Relaxed surfaces of ReSSe (F-43m)

Miller indices refer to the conventional cell with roughly a = 9.7 Å. A slab's termination, or an adsorbate's site, needn't be the most stable one. Unless it was free, the lattice is the bulk crystal's, which may come from another functional.

A (100) slab (12 Re, 12 S and 12 Se atoms), relaxed in r2SCAN+rVV10:
36
Lattice="6.8215 0 0 0 6.8215 0 0 0 26.7554" pbc="T T F"
Se 3.411 1.52 7.153
S 0 1.783 7.214
S 0 5.038 7.214
Se 3.411 5.302 7.153
Re 1.43 0 7.661
Re 5.392 0 7.661
Re 0 1.417 9.553
Re 0 5.404 9.553
Se 1.66 3.411 9.788
Se 5.161 3.411 9.788
S 1.818 0 9.873
S 5.004 0 9.873
S 3.411 1.583 12.078
Se 0 1.76 12.148
Se 0 5.061 12.148
S 3.411 5.239 12.078
Re 2.02 3.411 12.398
Re 4.802 3.411 12.398
Re 3.411 2.02 14.357
Re 3.411 4.802 14.357
Se 1.76 0 14.608
Se 5.061 0 14.608
S 1.583 3.411 14.677
S 5.239 3.411 14.677
S 0 1.818 16.883
S 0 5.004 16.883
Se 3.411 1.66 16.968
Se 3.411 5.161 16.968
Re 1.417 0 17.202
Re 5.404 0 17.202
Re 0 1.43 19.095
Re 0 5.392 19.095
S 1.783 0 19.541
S 5.038 0 19.541
Se 1.52 3.411 19.602
Se 5.302 3.411 19.602

A (311) slab (16 Re, 16 S and 16 Se atoms), relaxed in r2SCAN+rVV10 with the first 19 atoms held:
48
Lattice="6.8215 0 0 -3.4108 11.3122 0 0 0 26.6802" pbc="T T F"
Re -1.391 8.647 11.23
Re 1.391 8.647 11.23
Se 3.411 10.254 11.703
S 0 10.434 11.73
Se 1.656 4.613 11.788
Se 5.166 4.613 11.788
Re 0 6.549 12.416
S 3.411 1.981 13.077
Se 0 2.116 13.2
S -1.83 7.675 13.29
S 1.83 7.675 13.29
Re 0 9.066 13.603
Re 2.02 3.505 14.139
Re 4.802 3.505 14.139
Se 0 5.112 14.612
S 3.411 5.292 14.638
Se -1.656 10.783 14.697
Se 1.656 10.783 14.697
Re 3.411 1.407 15.325
S -0.096 0.898 7.222
Se 3.315 1.15 7.308
Re 1.371 2.315 8.361
Re 5.332 2.381 8.388
Se 3.379 3.948 8.529
S -0.018 4.163 8.697
Se -2.096 9.466 8.911
Se 1.439 9.897 8.918
Re 6.711 0.271 9.502
Se 3.448 7.557 9.988
S 0.011 7.12 10.149
S 1.758 1.411 10.37
S 4.973 1.501 10.419
Re -0.016 2.888 10.695
S 3.414 8.17 15.903
Se 0.003 8.265 16.097
S 1.598 2.56 16.244
S 5.223 2.56 16.244
Re 3.411 3.979 16.465
Re -2.002 9.653 17.017
Re 2.006 9.653 17.016
Se 0.002 11.264 17.55
S 0.002 0.109 17.737
Se 1.871 5.492 17.769
Se 4.953 5.49 17.771
Re 3.413 7.43 18.032
S -1.574 8.495 19.077
S 1.578 8.494 19.075
Re 3.412 9.763 19.276

A (111) slab (8 Re, 8 S and 8 Se atoms), relaxed in r2SCAN+rVV10 with the first 9 atoms held:
24
Lattice="6.8215 0 0 -3.4108 5.9076 0 0 0 24.0352" pbc="T T F"
Se 0 0 10.137
S 3.411 0.144 10.249
S 1.83 2.882 10.249
S 4.991 2.882 10.249
Re 0 3.938 11.205
S 3.411 1.969 12.83
Se 0 2.026 13.003
Se -1.656 4.894 13.003
Se 1.656 4.894 13.003
S 0 3.938 7.223
Se 1.626 0.939 7.441
Se 5.196 0.939 7.441
Se 3.411 4.03 7.441
Re 0 2.335 8.926
Re -1.389 4.74 8.926
Re 1.389 4.74 8.926
Re 3.411 0.352 14.497
Re 2.01 2.778 14.497
Re 4.811 2.778 14.497
Se 0 3.938 15.733
S 1.578 0.911 15.89
S 5.244 0.911 15.89
S 3.411 4.086 15.89
Re 3.411 1.969 16.626

A (211) slab (24 Re, 24 S and 24 Se atoms), relaxed in r2SCAN+rVV10 with the first 30 atoms held:
72
Lattice="6.8215 0 0 0 16.7093 0 0 0 28.0858" pbc="T T F"
Se 1.656 4.853 12.356
Se 5.166 4.853 12.356
S 1.581 13.177 12.399
S 5.241 13.177 12.399
Re 1.391 8.923 12.509
Re 5.43 8.923 12.509
Re 3.411 14.492 12.949
S 3.411 2.038 13.168
Se 0 2.149 13.312
Re 0 6.651 13.312
Se 3.411 10.423 13.255
S 0 10.596 13.312
Se 1.755 15.993 14.325
Se 5.067 15.993 14.325
S 1.83 7.607 14.368
S 4.991 7.607 14.368
Re 2.02 3.353 14.478
Re 4.802 3.353 14.478
Re 0 8.923 14.918
S 0 13.177 15.137
Se 0 4.853 15.224
Re 3.411 1.081 15.281
S 3.411 5.026 15.281
Se 3.411 13.289 15.281
S 1.581 2.038 16.338
S 5.241 2.038 16.338
Se 1.656 10.423 16.294
Se 5.166 10.423 16.294
Re 1.391 14.492 16.447
Re 5.43 14.492 16.447
S 0 1.87 7.282
Se 3.411 2.016 7.461
Se 1.398 15.695 8.436
Se 5.424 15.695 8.436
Re 1.429 3.132 8.629
Re 5.393 3.132 8.629
Se 3.411 4.685 9.003
S 0 4.89 9.218
S 3.411 13.093 9.173
Re 0 0.923 9.436
Se 0 12.716 9.623
Se 1.759 10.485 10.375
Se 5.063 10.485 10.375
S 1.804 1.938 10.49
S 5.018 1.938 10.49
Re 2.022 14.393 10.519
Re 4.8 14.393 10.519
Re 0 3.322 10.99
S 0 7.611 11.173
Se 3.411 7.942 11.225
Re 3.411 12.188 11.343
Se 0 15.855 11.346
S 3.411 16.098 11.257
Re 3.411 3.396 16.843
S 3.411 7.632 17.019
Se 0 7.696 17.226
Re 0 12.198 17.248
Se 3.411 16.003 17.226
S 0 16.175 17.334
Se 1.87 4.648 18.394
Se 4.952 4.648 18.394
Re 2.007 8.898 18.374
Re 4.814 8.898 18.374
S 1.838 13.171 18.368
S 4.984 13.171 18.368
Re 0 14.407 18.726
Re 3.411 6.518 18.983
Se 0 10.386 19.182
S 3.411 10.501 19.417
S 1.572 7.385 20.183
S 5.249 7.385 20.183
Re 3.411 8.585 20.625

A (211) slab (24 Re, 24 S and 24 Se atoms), relaxed in r2SCAN+rVV10 with the first 30 atoms held:
72
Lattice="6.8215 0 0 0 16.7093 0 0 0 28.0858" pbc="T T F"
Se 1.656 4.853 12.356
Se 5.166 4.853 12.356
S 1.581 13.177 12.399
S 5.241 13.177 12.399
Re 1.391 8.923 12.509
Re 5.43 8.923 12.509
Re 3.411 14.492 12.949
S 3.411 2.038 13.168
Se 0 2.149 13.312
Re 0 6.651 13.312
Se 3.411 10.423 13.255
S 0 10.596 13.312
Se 1.755 15.993 14.325
Se 5.067 15.993 14.325
S 1.83 7.607 14.368
S 4.991 7.607 14.368
Re 2.02 3.353 14.478
Re 4.802 3.353 14.478
Re 0 8.923 14.918
S 0 13.177 15.137
Se 0 4.853 15.224
Re 3.411 1.081 15.281
S 3.411 5.026 15.281
Se 3.411 13.289 15.281
S 1.581 2.038 16.338
S 5.241 2.038 16.338
Se 1.656 10.423 16.294
Se 5.166 10.423 16.294
Re 1.391 14.492 16.447
Re 5.43 14.492 16.447
S 0 1.893 7.282
Se 3.411 2.031 7.466
Se 1.425 15.743 8.43
Se 5.396 15.743 8.43
Re 1.428 3.148 8.634
Re 5.394 3.148 8.634
Se 3.411 4.702 8.986
S 0 4.905 9.225
S 3.411 13.094 9.176
Re 0 0.939 9.437
Se 0 12.872 9.572
Se 1.762 10.459 10.388
Se 5.059 10.459 10.388
S 1.807 1.95 10.492
S 5.015 1.95 10.492
Re 2.018 14.4 10.518
Re 4.803 14.4 10.518
Re 0 3.329 10.992
S 0 7.611 11.174
Se 3.411 7.921 11.236
Re 3.411 12.185 11.343
Se 0 15.871 11.347
S 3.411 16.105 11.266
Re 3.411 3.395 16.842
S 3.411 7.634 17.019
Se 0 7.694 17.227
Re 0 12.199 17.247
Se 3.411 16.003 17.227
S 0 16.177 17.339
Se 1.87 4.656 18.388
Se 4.952 4.656 18.388
Re 2.004 8.897 18.376
Re 4.817 8.897 18.376
S 1.839 13.175 18.371
S 4.983 13.175 18.371
Re 0 14.409 18.726
Re 3.411 6.522 18.981
Se 0 10.386 19.182
S 3.411 10.508 19.407
S 1.577 7.388 20.194
S 5.245 7.388 20.194
Re 3.411 8.6 20.623
